Relaxed crystal structures

Fe6Ga2Al (Cm), relaxed in r2SCAN:
{"group": "Cm", "cell": {"a": 8.64, "b": 4.116, "c": 6.444, "beta": 102.65}, "sites": [["Fe", "2a", 0, 0, 0], ["Fe", "2a", 0.0874, 0, 0.6395], ["Fe", "2a", 0.2164, 0, 0.3291], ["Fe", "2a", 0.4392, 0, 0.6554], ["Fe", "2a", 0.645, 0, 0.9828], ["Fe", "2a", 0.8689, 0, 0.3078], ["Ga", "2a", 0.5432, 0, 0.3202], ["Ga", "2a", 0.7749, 0, 0.6593], ["Al", "2a", 0.3122, 0, 0.9831]]}
